Relaxed surfaces of La4Pb4Th5O20 (Cmcm)

Miller indices refer to the conventional cell with roughly a = 23.0 Å, b = 21.7 Å, c = 5.7 Å. A slab's termination, or an adsorbate's site, needn't be the most stable one. Unless it was free, the lattice is the bulk crystal's, which may come from another functional.

A (331) slab (40 La, 200 O, 40 Pb and 50 Th atoms), relaxed in r2SCAN with the first 82 atoms held:
330
Lattice="15.8262 0 0 0.8986 23.2861 0 0 0 36.4578" pbc="T T F"
O 2.519 7.208 15.9
Th 4.478 1.377 15.968
O 6.599 7.14 15.979
O 7.212 18.748 16.042
Th 12.403 1.221 16.136
Th 8.438 1.269 16.085
O 10.491 7.05 16.128
O 11.211 18.614 16.156
O 4.615 10.703 16.433
Th 2.524 4.81 16.453
Th 6.489 4.763 16.504
O 8.615 10.57 16.547
O 5.335 22.267 16.461
Th 10.449 4.655 16.621
O 9.227 22.177 16.61
O 13.307 22.109 16.689
La 14.379 4.527 16.759
O 2.466 2.44 16.945
O 6.66 14.077 16.927
O 10.44 2.287 17.031
O 6.452 2.367 16.997
Th 8.504 8.146 17.043
Pb 0.714 8.167 17.02
La 4.59 8.221 16.962
O 14.448 2.201 17.179
Pb 12.289 7.978 17.225
O 0.479 5.927 17.347
O 4.488 5.787 17.444
O 8.476 5.758 17.527
La 2.853 11.562 17.546
Th 6.645 11.64 17.462
O 12.462 5.713 17.603
O 9.166 17.337 17.599
Pb 10.417 11.417 17.704
O 2.519 9.36 17.887
O 6.599 9.286 17.961
Pb 4.89 15.032 17.991
La 8.54 15.003 18.022
O 7.212 20.869 18.002
O 10.491 9.145 18.062
O 11.211 20.766 18.144
O 4.615 12.74 18.314
O 4.436 1.075 18.395
La 7.286 18.503 18.435
O 8.329 0.934 18.497
O 8.615 12.637 18.456
Pb 10.936 18.474 18.466
O 12.409 0.86 18.571
Pb 5.409 22.089 18.754
O 2.466 4.507 18.854
O 6.452 4.461 18.931
O 6.66 16.169 18.859
La 12.973 21.943 18.912
O 10.44 4.433 19.013
Th 9.182 21.866 18.996
O 14.448 4.293 19.111
Pb 2.638 2.241 19.233
O 0.479 8.018 19.279
Th 6.423 2.074 19.415
Pb 14.214 2.053 19.437
O 4.488 7.932 19.427
La 10.337 1.999 19.496
O 12.462 7.78 19.513
O 8.476 7.853 19.461
O 9.166 19.428 19.531
La 0.549 5.692 19.699
Th 4.478 5.565 19.837
O 6.599 11.328 19.848
O 2.519 11.396 19.768
O 7.212 22.936 19.911
Th 12.403 5.409 20.005
Th 8.438 5.457 19.954
O 10.491 11.239 19.997
O 11.211 22.802 20.025
O 4.436 3.169 20.33
Th 2.524 8.998 20.321
O 4.615 14.892 20.302
Th 6.489 8.951 20.373
O 8.615 14.758 20.416
O 8.329 3.079 20.479
Th 10.449 8.843 20.49
O 12.409 3.011 20.558
O 5.637 19.305 7.689
O 9.397 19.083 7.96
O 3.583 22.153 8.219
O 7.578 22.213 8.345
O 11.215 22.099 8.394
Th 3.74 19.882 8.667
Th 7.423 19.966 8.734
O 4.72 2.396 8.791
O 2.871 17.848 8.798
O 8.478 2.237 8.878
La 15.283 19.542 8.867
Th 11.108 19.921 8.908
O 14.55 17.55 8.976
Pb 1.757 23.03 9.069
La 5.51 23.226 9.25
O 6.675 5.642 9.259
O 1.417 20.713 9.385
Pb 13.094 22.965 9.366
Th 9.346 23.229 9.421
O 13.314 20.605 9.615
La 2.905 3.202 9.734
Th 6.622 3.295 9.824
O 9.048 9.078 9.775
Pb 10.328 3.095 9.872
O 10.62 12.632 9.911
O 5.512 20.864 9.858
O 9.379 20.884 9.971
O 2.543 1.036 10.139
Pb 4.888 6.63 10.176
La 8.434 6.666 10.262
O 7.108 12.554 10.297
O 10.494 0.862 10.359
O 6.567 0.958 10.365
O 12.7 15.764 10.392
O 5.501 16.2 10.432
Pb 10.683 10.34 10.451
La 12.484 13.686 10.543
O 4.587 4.42 10.642
La 7.22 10.192 10.717
Pb 3.35 17.107 10.734
O 8.627 4.349 10.772
Pb 5.369 13.984 10.794
O 9.038 15.757 11.008
Pb 14.722 16.869 10.979
O 7.392 19.222 11.041
O 3.506 19.422 11.031
O 6.64 7.884 11.063
O 11.258 19.239 11.088
O 15.309 19.268 11.162
Th 8.937 13.528 11.358
O 1.406 22.86 11.442
O 13.353 22.626 11.667
O 5.364 22.899 11.733
O 9.137 11.061 11.822
La 11.061 16.856 11.796
Th 7.191 17.016 11.837
La 1.477 20.56 11.784
O 9.375 22.857 11.799
O 2.509 3.026 12.034
O 6.603 3.004 12.143
Th 13.33 20.285 12.142
Th 5.352 20.473 12.144
O 11.202 14.219 12.223
O 10.485 2.885 12.272
O 6.865 14.519 12.3
Th 9.315 20.381 12.271
Th 2.5 0.628 12.527
O 8.586 6.47 12.597
O 4.625 6.568 12.558
Th 10.462 0.494 12.743
Th 6.465 0.607 12.687
O 13.214 17.884 12.655
O 5.419 18.173 12.738
La 14.396 0.279 12.808
O 9.195 18.038 12.819
O 6.675 9.949 12.981
O 3.333 21.494 13.05
Pb 0.717 3.965 13.111
La 4.561 4.053 13.1
O 11.338 21.322 13.086
O 7.356 21.426 13.12
Th 8.524 3.984 13.179
O 15.347 21.236 13.209
Pb 12.287 3.775 13.328
O 0.437 1.712 13.431
O 4.493 1.635 13.603
Th 6.627 7.457 13.584
O 12.485 1.495 13.701
O 8.48 1.613 13.697
La 2.851 7.381 13.669
O 9.053 13.191 13.692
Pb 10.411 7.256 13.827
O 2.52 5.198 14.016
O 6.613 5.139 14.09
Pb 4.874 10.86 14.13
O 10.477 5.016 14.18
La 8.523 10.812 14.182
O 11.18 16.515 14.198
O 7.216 16.656 14.197
O 4.633 8.6 14.437
O 8.593 8.464 14.588
Pb 10.896 14.241 14.581
La 7.204 14.329 14.64
O 13.295 19.935 14.583
O 5.304 20.228 14.603
O 9.233 20.051 14.666
La 12.958 17.762 14.901
Pb 5.349 17.954 14.925
O 2.464 0.329 14.956
O 6.651 11.95 15.016
O 10.45 0.232 15.131
O 6.451 0.265 15.079
O 14.454 0.068 15.193
Th 9.164 17.683 15.165
O 0.482 3.822 15.393
Pb 3.49 21.367 15.351
Pb 15.115 21.137 15.488
O 12.448 3.582 15.629
O 8.483 3.681 15.605
O 4.489 3.759 15.568
La 11.245 21.095 15.611
Th 7.308 21.177 15.57
O 9.166 15.216 15.686
La 0.542 1.504 15.788
La 14.386 8.716 20.67
O 2.48 6.638 20.829
La 4.581 12.411 20.846
O 6.66 18.289 20.772
O 6.445 6.539 20.852
O 10.439 6.46 20.89
Th 8.518 12.329 20.888
Pb 0.711 12.369 20.97
O 14.445 6.397 21.065
Pb 12.336 12.139 21.107
O 4.478 9.988 21.327
O 0.474 10.151 21.265
Th 6.662 15.823 21.292
O 8.476 9.954 21.379
O 9.175 21.555 21.441
O 12.464 9.891 21.502
Pb 10.477 15.551 21.533
La 2.868 15.744 21.557
O 6.593 13.455 21.792
La 8.622 19.177 21.818
O 6.334 1.756 21.87
O 10.522 13.277 21.855
O 2.531 13.571 21.875
Pb 4.931 19.264 21.877
O 10.295 1.619 22.021
O 4.45 5.204 22.278
O 8.61 16.85 22.261
O 4.646 16.991 22.26
Pb 10.953 22.646 22.328
La 7.303 22.694 22.276
O 12.408 5.022 22.442
O 8.315 5.081 22.368
Pb 4.517 2.964 22.631
La 12.076 2.838 22.789
O 6.448 8.606 22.761
O 2.443 8.725 22.757
O 6.773 20.315 22.766
Th 8.3 2.763 22.874
O 10.435 8.584 22.855
O 14.49 8.508 23.027
Pb 2.641 6.445 23.13
O 0.48 12.269 23.249
Th 6.404 6.235 23.279
Pb 14.211 6.255 23.347
O 8.47 12.08 23.337
La 10.366 6.167 23.357
O 12.494 12.012 23.408
O 4.488 12.184 23.372
O 8.253 0.271 23.477
La 0.531 9.941 23.65
O 6.631 15.468 23.639
Th 4.466 9.725 23.715
O 10.407 15.333 23.72
Th 8.462 9.613 23.771
O 2.612 15.622 23.802
O 6.341 3.749 23.861
O 10.303 3.651 23.899
Th 12.428 9.591 23.931
O 4.442 7.335 24.185
Th 6.511 13.125 24.187
O 8.961 18.986 24.158
O 4.624 19.286 24.235
O 8.324 7.216 24.315
Th 10.474 13.032 24.314
Th 2.496 13.221 24.316
O 12.418 7.194 24.424
Th 8.635 16.49 24.621
O 6.689 22.445 24.636
O 6.452 10.648 24.658
O 10.462 10.606 24.725
La 14.35 12.946 24.674
La 4.765 16.65 24.662
O 2.473 10.88 24.791
O 14.42 10.645 25.016
Th 6.889 19.978 25.1
O 16.343 14.237 25.296
O 8.288 2.336 25.395
O 12.32 14.084 25.427
O 4.569 14.267 25.37
O 8.434 14.283 25.417
O 6.788 17.748 25.45
Pb 1.104 16.637 25.478
La 7.708 0.027 25.741
O 6.301 5.87 25.686
Pb 12.476 16.399 25.723
Pb 10.457 19.522 25.664
O 10.341 5.799 25.816
La 3.342 19.819 25.915
O 10.325 17.306 26.026
Pb 5.143 23.165 26.007
O 8.361 9.262 26.092
O 4.434 9.358 26.099
O 3.126 17.742 26.065
La 6.493 3.554 26.196
O 8.718 20.952 26.161
Pb 10.04 3.59 26.282
O 12.384 9.184 26.319
O 6.447 12.621 26.487
O 5.206 20.874 26.547
Th 8.305 6.924 26.634
Pb 4.599 7.125 26.586
O 10.315 12.642 26.6
O 5.88 1.142 26.683
La 12.023 7.017 26.724
O 2.512 12.901 26.843
Th 6.48 10.277 27.037
Pb 2.732 10.541 27.091
O 14.41 12.792 27.073
O 8.253 4.578 27.199
La 10.316 10.28 27.208
Pb 14.07 10.476 27.389
O 1.276 15.956 27.481
O 6.449 7.982 27.58
Th 4.718 13.584 27.55
La 0.543 13.964 27.591
O 10.208 7.823 27.667
Th 8.403 13.539 27.724
O 12.955 15.658 27.66
Th 12.086 13.623 27.791
O 8.248 11.293 28.113
O 4.611 11.407 28.064
O 12.243 11.353 28.239
O 6.43 14.423 28.498
O 10.189 14.2 28.769

A (421) slab (24 La, 120 O, 24 Pb and 30 Th atoms), relaxed in r2SCAN with the first 76 atoms held:
198
Lattice="16.822 0 0 6.643 22.3365 0 0 0 27.0136" pbc="T T F"
Pb 14.944 0.001 11.401
O 9.095 0.638 11.549
O 9.923 17.426 11.512
O 11.976 3.438 11.648
O 12.576 11.728 11.571
O 18.386 17.282 11.604
O 12.809 20.22 11.615
O 15.457 14.528 11.67
O 21.272 20.076 11.707
Pb 9.608 15.165 11.818
Th 12.306 17.902 11.993
Th 11.383 1.083 12.134
Th 15.164 20.662 12.063
Pb 14.149 3.747 12.347
O 9.026 21.274 12.433
O 5.255 1.687 12.45
O 8.22 4.533 12.498
O 11.098 7.277 12.518
O 11.783 15.558 12.46
O 14.646 18.317 12.528
O 14.422 9.787 12.601
O 20.236 15.323 12.614
O 17.516 21.081 12.588
O 13.735 1.504 12.657
O 17.325 12.581 12.671
O 6.312 18.122 12.681
La 8.609 18.976 12.803
La 7.701 2.098 12.995
Th 10.599 4.883 13.019
Pb 16.57 10.405 13.028
La 19.452 13.247 13.005
Pb 5.609 15.987 13.033
Th 11.434 21.662 12.964
La 13.349 7.648 13.14
O 10.902 19.347 13.434
O 10.085 2.58 13.493
O 12.93 5.309 13.521
O 13.555 13.649 13.492
O 16.399 16.377 13.521
O 19.376 19.225 13.548
O 13.752 22.069 13.465
O 22.226 21.948 13.58
La 13.136 11.309 13.874
Pb 4.054 2.971 13.98
La 7.032 5.711 14.009
Pb 9.915 8.553 13.985
Th 15.885 14.074 13.994
La 18.784 16.859 14.019
Th 21.694 19.632 14.05
La 7.697 22.319 14.211
O 3.35 0.835 14.333
O 9.16 6.377 14.343
O 6.248 3.635 14.4
O 12.063 9.17 14.413
O 12.749 17.453 14.357
O 15.612 20.213 14.425
O 11.839 0.64 14.486
O 15.387 11.681 14.495
O 18.265 14.424 14.516
O 14.701 3.4 14.554
O 21.229 17.271 14.563
O 7.28 20.02 14.58
Pb 12.336 15.211 14.667
Th 15.102 17.875 14.879
Th 14.179 1.056 15.02
Th 17.964 20.632 14.951
Pb 16.876 3.793 15.196
O 11.028 4.429 15.344
O 11.856 21.218 15.307
O 8.099 1.675 15.409
O 13.909 7.229 15.443
O 14.509 15.52 15.365
O 20.318 21.074 15.399
O 16.562 1.531 15.501
O 17.389 18.32 15.465
Pb 11.541 18.957 15.612
O 10.787 16.566 7.748
O 8.389 13.413 7.811
O 16.447 22.044 7.831
O 14.216 18.759 7.93
Th 10.345 14.399 8.327
Th 12.998 16.943 8.392
Pb 12.164 0.003 8.514
O 15.034 9.333 8.475
Th 16.157 19.938 8.459
O 18.199 11.847 8.643
O 20.896 14.729 8.604
O 7.211 17.391 8.713
O 6.362 0.679 8.795
O 9.146 3.37 8.773
O 12.194 5.887 8.765
La 17.295 9.629 8.845
O 12.56 14.747 8.771
O 10.039 20.118 8.77
Pb 7.542 11.732 8.873
Pb 20.326 12.551 8.937
O 18.323 20.21 8.925
Pb 15.061 7.068 8.983
La 6.461 15.115 8.962
Th 9.344 17.976 9.223
Th 8.646 1.153 9.29
La 11.343 3.884 9.339
La 12.344 20.71 9.276
O 17.13 7.574 9.516
O 11.683 9.878 9.666
O 9.043 15.55 9.666
O 11.841 18.256 9.702
O 10.978 1.479 9.77
O 17.432 15.482 9.844
O 14.79 21.096 9.761
O 14.494 12.566 9.873
O 20.277 18.079 9.902
La 11.39 7.432 10.014
O 6.453 13.042 10.009
Pb 7.998 4.751 10.138
Pb 8.795 21.487 10.099
La 5.122 1.914 10.17
La 16.895 13.071 10.221
Th 14.017 10.289 10.264
O 10.748 13.419 10.324
Th 19.753 15.874 10.285
La 5.736 18.471 10.35
O 13.824 16.496 10.455
O 16.477 19.074 10.546
O 7.212 2.607 10.594
O 8.006 19.371 10.558
O 11.01 22.146 10.6
O 10.135 5.378 10.654
O 13.618 7.884 10.686
O 16.36 10.613 10.704
O 5.375 16.152 10.74
O 19.377 13.445 10.76
O 19.446 21.968 10.76
Pb 10.553 11.221 10.934
Th 13.249 14.023 11.02
Th 16.137 16.781 11.249
Th 18.982 19.593 11.15
Th 10.348 2.176 15.765
Th 14.145 21.701 15.863
Th 13.236 4.934 15.993
Pb 15.932 7.737 16.079
O 4.288 2.806 16.273
O 7.107 5.513 16.253
O 10.125 8.344 16.31
O 12.867 11.074 16.327
O 13.681 19.326 16.253
O 16.35 13.58 16.36
O 19.273 16.35 16.419
O 22.117 19.148 16.414
O 8.3 21.923 16.456
O 16.651 22.22 16.468
O 12.661 2.462 16.559
La 3.926 0.487 16.663
Th 6.731 3.084 16.729
O 15.737 5.538 16.69
Th 12.467 8.668 16.749
La 9.59 5.887 16.792
La 21.363 17.044 16.843
Pb 18.487 14.206 16.876
Pb 7.51 19.807 16.914
O 3.21 5.916 17.005
La 15.095 11.525 17
O 6.207 0.878 17.112
O 11.99 6.391 17.14
O 9.053 3.475 17.17
O 15.507 17.478 17.243
O 14.644 0.701 17.312
O 17.442 3.407 17.347
O 14.802 9.08 17.347
O 18.338 20.198 17.252
O 9.355 11.384 17.498
La 15.141 15.074 17.674
Th 17.838 17.805 17.724
La 20.784 20.584 17.738
Th 0.319 0.981 17.79
Pb 11.424 11.889 18.03
La 3.202 3.842 18.052
Pb 6.158 6.406 18.077
Pb 18.943 7.225 18.14
O 14.805 21.084 18.088
O 13.925 4.211 18.243
La 9.19 9.328 18.169
O 14.29 13.07 18.249
O 17.339 15.588 18.24
O 20.123 18.279 18.219
O 23.088 21.176 18.244
O 2.452 1.567 18.301
O 5.588 4.229 18.41
O 8.286 7.111 18.371
O 11.45 9.624 18.538
Pb 14.32 18.955 18.499
Th 13.487 2.014 18.621
Th 16.97 21.356 18.555
Th 16.14 4.559 18.687
O 12.269 0.199 19.084
O 18.096 5.545 19.202
O 16.68 19.25 19.183
O 15.698 2.392 19.265

A (311) slab (24 La, 120 O, 24 Pb and 30 Th atoms), relaxed in r2SCAN:
198
Lattice="16.822 0 0 4.7105 18.9293 0 0 0 29.1658" pbc="T T F"
Pb 14.065 1.817 7.692
O 19.15 12.449 7.995
O 11.25 13.137 7.967
O 8.228 2.803 8.105
O 20.129 16.778 8.247
La 7.826 0.199 8.285
Th 19.923 14.446 8.329
O 11.846 17.101 8.386
O 12.826 3.259 8.532
O 5.297 14.762 8.618
O 10.054 0.761 8.814
Th 10.389 3.015 8.847
O 10.961 5.282 8.783
La 5.63 17.059 8.816
O 12.579 10.341 8.88
Th 13.087 12.462 8.953
O 13.726 14.805 8.977
O 7.686 18.186 9.115
La 13.201 5.672 9.281
O 14.509 7.566 9.333
Pb 3.855 1.212 9.438
Pb 9.752 13.302 9.435
O 15.469 12.799 9.501
O 16.607 17.376 9.495
O 14.511 1.145 9.632
O 6.176 1.369 9.588
Th 15.855 15.065 9.612
La 6.926 3.553 9.706
O 18.331 15.242 9.716
O 17.168 10.382 9.831
La 19.161 11.281 9.837
Pb 16.524 8.234 9.999
O 9.846 15.431 9.983
Th 18.806 17.648 9.992
Th 12.161 15.969 10.234
Pb 9.844 6.404 10.332
O 3.522 13.385 10.301
O 9.027 4.128 10.354
O 21.176 18.172 10.478
O 12.875 18.409 10.507
Pb 16.9 1.44 10.607
La 13.117 9.118 10.615
O 11.763 13.475 10.617
Pb 5.705 13.943 10.762
O 11.09 2.2 10.869
O 11.998 6.897 10.861
O 6.245 16.161 10.874
Th 15.185 18.633 10.939
O 14.64 16.303 11.081
La 8.57 16.96 11.055
O 13.601 11.472 11.174
O 13.772 4.675 11.318
O 4.268 0.427 11.409
O 15.363 9.245 11.541
Th 15.892 11.733 11.498
O 12.834 0.026 11.59
Th 13.285 2.352 11.633
O 16.41 14.23 11.629
O 7.069 2.9 11.903
O 18.272 12.016 11.903
Th 6.725 0.539 12.025
O 15.595 2.576 12.025
O 10.798 17.203 12.006
La 18.817 14.411 12.118
O 19.342 16.83 12.055
Pb 16.014 4.912 12.159
O 0.723 0.669 12.622
O 9.1 0.879 12.631
La 9.562 3.248 12.622
O 10.096 5.72 12.597
Pb 12.374 12.792 12.633
O 4.511 14.803 12.681
O 12.742 15.122 12.691
Th 4.92 17.192 12.651
Th 12.453 5.986 13.121
O 11.989 3.569 13.175
O 12.915 8.358 13.19
O 7.294 17.472 13.188
O 15.631 17.744 13.23
O 14.59 13.032 13.254
Th 15.074 15.368 13.285
La 2.983 0.887 13.381
O 14.803 6.199 13.564
O 5.273 1.726 13.7
O 16.384 10.778 13.742
O 13.747 1.493 13.761
Pb 5.935 3.876 13.783
La 15.172 8.62 13.823
Th 17.967 17.97 13.787
O 17.423 15.634 13.88
Pb 11.486 16.313 14.052
O 16.608 4.107 14.208
Pb 18.525 11.308 14.226
O 20.325 18.328 14.215
O 11.916 18.586 14.191
O 8.145 4.411 14.288
La 8.907 6.558 14.343
Th 16.106 1.755 14.363
O 19.327 13.553 14.356
O 11.023 7.124 14.81
La 4.621 14.119 14.823
Th 14.244 18.923 14.803
Pb 11.825 9.37 14.939
O 5.382 16.266 14.877
O 1.612 2.091 14.975
O 10.024 2.35 14.951
O 13.742 16.57 14.958
Pb 2.042 4.364 15.114
O 12.927 5.043 15.286
La 15.177 12.057 15.343
O 11.892 0.255 15.405
Th 12.382 2.707 15.379
O 13.966 9.899 15.424
Pb 7.593 16.801 15.383
O 3.545 0.022 15.466
O 15.546 14.478 15.602
La 5.834 0.861 15.785
O 14.719 2.933 15.936
Th 15.276 5.309 15.881
O 15.76 7.646 15.912
O 6.234 3.206 15.978
O 17.435 12.319 15.975
Th 17.896 14.691 16.045
O 18.361 17.108 15.991
O 16.539 0.868 16.535
O 8.095 1.079 16.544
Th 8.608 3.486 16.514
O 17.608 5.555 16.475
O 9.016 5.874 16.485
Pb 17.976 7.885 16.532
La 20.787 17.429 16.544
O 20.253 14.957 16.569
La 11.533 6.266 17.048
Pb 14.336 15.765 17.007
Th 2.092 1.209 17.141
O 11.008 3.848 17.111
O 14.755 18.101 17.141
O 2.73 3.475 17.16
O 12.078 8.661 17.263
O 6.459 17.777 17.262
O 13.94 6.447 17.537
Th 17.064 18.325 17.533
O 12.805 1.722 17.575
O 14.987 11.432 17.625
Th 14.458 8.944 17.668
O 4.55 1.321 17.757
O 16.578 16.002 17.848
O 16.749 9.205 17.992
La 4.958 3.718 18.11
O 15.709 4.374 18.085
Th 15.164 2.044 18.227
O 7.283 4.516 18.292
O 18.352 13.78 18.305
O 19.26 18.477 18.297
Pb 7.823 6.735 18.404
O 18.587 7.202 18.548
Pb 8.739 0.307 18.559
La 17.233 11.56 18.551
O 0.653 2.268 18.659
O 9.174 2.505 18.688
Pb 3.683 14.273 18.833
O 4.501 16.549 18.812
Th 1.366 4.708 18.932
O 10.006 7.292 18.864
Th 11.544 3.029 19.174
O 3.682 5.246 19.183
Pb 13.825 12.444 19.167
La 11.189 9.396 19.329
O 13.182 10.296 19.335
O 11.129 0.603 19.533
O 12.019 5.435 19.45
La 6.601 17.124 19.46
O 2.641 0.379 19.578
Th 14.495 5.612 19.554
Pb 4.962 0.536 19.728
O 13.743 3.301 19.671
Pb 3.776 7.375 19.731
O 14.881 7.879 19.665
O 15.841 13.111 19.833
La 17.149 15.005 19.885
O 5.842 2.492 20.051
O 16.623 5.873 20.189
Th 17.263 8.215 20.213
La 7.897 3.618 20.349
O 17.771 10.336 20.286
Th 19.961 17.662 20.319
O 15.585 0.987 20.352
O 19.389 15.396 20.383
O 8.23 5.916 20.548
O 17.523 17.418 20.634
O 1.682 3.576 20.78
Th 10.426 6.231 20.836
La 0.992 1.549 20.881
O 10.22 3.899 20.919
O 5.3 17.875 21.06
O 2.278 7.54 21.199
O 11.2 8.228 21.171
Pb 16.284 18.86 21.473

A (241) slab (24 La, 120 O, 24 Pb and 30 Th atoms), relaxed in r2SCAN with the first 84 atoms held:
198
Lattice="16.822 0 0 -4.9522 22.7712 0 0 0 28.6639" pbc="T T F"
O 6.042 1.113 12.02
O 0.993 15.389 12.024
O -1.745 18.319 11.957
O 3.793 12.488 12.146
O 6.735 18.116 12.143
O 3.892 21.074 12.078
Th 3.689 1.646 12.429
La 0.937 4.508 12.397
La 6.891 15.884 12.417
La 15.158 7.292 12.525
La 4.29 18.667 12.545
Th 1.537 21.53 12.512
O 15.314 5.06 12.798
O 1.434 10.687 12.796
O 1.335 2.102 12.863
O 4.233 7.786 12.918
O -0.815 22.063 12.921
O 9.798 2.012 13.009
O 6.971 4.857 12.984
O 1.905 19.174 13.018
O 4.763 16.231 13.076
O 7.675 21.911 13.117
Th 1.903 8.296 13.335
Th 4.619 5.387 13.397
Pb -0.714 11.126 13.406
Pb 7.937 19.669 13.4
Th 7.415 2.502 13.475
Th 5.268 22.449 13.495
O 13.409 3.193 13.684
O -0.476 8.823 13.675
O 16.249 0.299 13.77
O 2.331 5.98 13.831
O -2.711 20.25 13.818
O 7.901 0.186 13.894
O 5.075 3.044 13.882
O 0.015 17.346 13.909
O 2.825 14.422 14.009
La 13.956 0.936 14.129
O 5.742 20.1 14.056
Pb -2.158 18.05 14.205
Pb 11.936 20.899 14.199
La 2.72 11.988 14.295
La 0.574 15.05 14.369
La 11.112 3.331 14.535
Pb 8.18 6.139 14.465
Pb 5.453 8.989 14.459
O 14.374 6.938 14.608
O 0.469 12.616 14.655
O 3.171 1.223 14.782
O 0.345 4.081 14.77
O 6.005 6.788 14.846
O 3.28 9.693 14.755
O 0.963 21.058 14.833
O 8.819 3.969 14.894
O 11.66 1.074 14.98
O 3.771 18.215 14.989
Th 0.831 1.765 15.188
Th 14.849 4.589 15.169
Pb 12.179 7.37 15.264
Pb 4.008 15.912 15.258
Th 1.391 18.742 15.329
Th -1.325 21.651 15.267
O 12.441 5.127 15.547
O 1.389 7.864 15.646
O -1.469 10.808 15.588
O 15.271 2.255 15.655
O 4.109 4.975 15.743
O -0.939 19.252 15.746
O -3.677 22.181 15.679
O 6.911 2.165 15.8
O 1.86 16.351 15.868
O 4.803 21.979 15.866
La -0.996 8.371 16.119
La 4.958 19.747 16.139
Th 4.557 2.621 16.234
Th 1.757 5.509 16.152
La 13.226 11.154 16.247
La 2.357 22.53 16.267
O 13.381 8.923 16.521
O -0.499 14.55 16.518
O 2.205 3.155 16.643
O -0.597 5.965 16.586
O 2.301 11.649 16.64
O 5.039 8.72 16.707
Pb 10.771 22.719 7.794
O 2.511 3.034 8.256
La 2.809 0.866 8.744
O 0.474 1.152 8.663
La 0.342 3.537 8.752
O 9.419 18.817 8.987
O 3.464 6.695 9.154
O 8.956 1.043 9.285
O 6.101 3.815 9.296
O 6.789 21.021 9.354
Pb 1.299 7.254 9.631
Th 3.922 4.46 9.666
O 10.46 22.027 9.766
Th 6.785 1.518 9.871
O -0.478 16.75 9.875
Th 7.345 18.615 9.941
O -3.333 19.425 9.883
Th 4.538 21.428 9.919
O 4.338 1.838 9.992
O 1.492 4.943 9.953
O 2.039 13.577 10.147
Pb -2.643 17.299 10.181
O 4.989 19.279 10.215
La 10.956 19.719 10.176
O 2.164 22.091 10.206
O 4.684 10.569 10.275
Pb 0.006 14.482 10.288
O 7.621 16.482 10.429
La 4.59 8.15 10.592
Pb 10.186 2.271 10.711
Pb 7.364 5.128 10.703
La 2.512 11.262 10.694
O -0.415 2.98 10.766
La 8.113 22.179 10.788
O 2.263 0.211 10.854
O 2.424 8.812 10.865
O 5.212 5.859 11.066
O 10.784 0.087 11.203
O 7.986 2.927 11.159
O 5.563 14.344 11.234
O 2.821 17.132 11.235
O 0.054 20.124 11.172
O 8.782 19.941 11.325
Th -0.058 0.691 11.52
Pb 5.844 12.125 11.458
Pb 14.125 3.506 11.571
Th 0.672 17.844 11.613
Th -2.164 20.608 11.569
Th 3.341 14.935 11.699
O 14.462 1.225 11.778
O 3.367 3.909 11.825
O 0.499 6.931 11.792
O -4.585 21.174 11.892
O 4.914 0.262 16.715
O 7.89 5.852 16.758
O 2.826 20.089 16.775
O 10.633 3.062 16.86
Pb -2.579 14.968 17.105
Pb 10.887 0.839 17.175
Th 8.273 3.601 17.198
Th 2.668 9.244 17.223
Th 5.538 6.419 17.34
O 11.318 7.084 17.278
Th -0.077 12.119 17.27
O 14.27 4.14 17.437
O -2.379 12.814 17.355
O 0.31 1.306 17.479
O 0.426 9.772 17.482
O 3.151 6.871 17.574
O -1.927 21.186 17.553
O 6.012 3.992 17.699
O 0.873 18.293 17.71
O 8.672 1.31 17.907
La 12.05 4.942 17.899
Pb 14.961 2.039 18.015
La 0.751 15.81 18.004
Pb -4.076 21.954 18.045
Pb 6.209 10.002 18.101
Pb 3.523 12.767 18.083
La -1.312 18.916 18.114
O 12.364 10.626 18.165
O 1.265 5.073 18.382
La 9.283 7.445 18.406
O -1.461 7.902 18.367
O 1.517 13.701 18.385
O -1.435 16.536 18.351
O 3.976 2.199 18.457
O 6.926 7.944 18.553
O 4.115 10.63 18.554
O 1.823 22.08 18.667
Th 1.636 2.732 18.926
O 9.657 5.043 18.917
Th -1.151 5.631 18.864
Th 12.873 8.572 18.956
Pb 1.974 19.823 19.04
Th -0.6 22.616 18.97
O 13.441 6.14 19.249
O -0.587 3.29 19.339
O -0.349 11.417 19.321
O 2.158 0.411 19.438
O 2.068 8.594 19.388
O 4.803 5.882 19.478
O -0.162 20.319 19.523
O 10.767 8.205 19.747
Th -0.281 9.247 19.737
Th 2.478 6.388 19.762
La 5.128 3.604 19.919
La 7.771 0.841 19.979
O 7.744 3.204 20.06
O 0.242 6.767 20.293
O 5.673 1.162 20.405
O 2.847 4.044 20.362
O 14.423 9.293 20.392
Pb 9.057 4.639 20.881
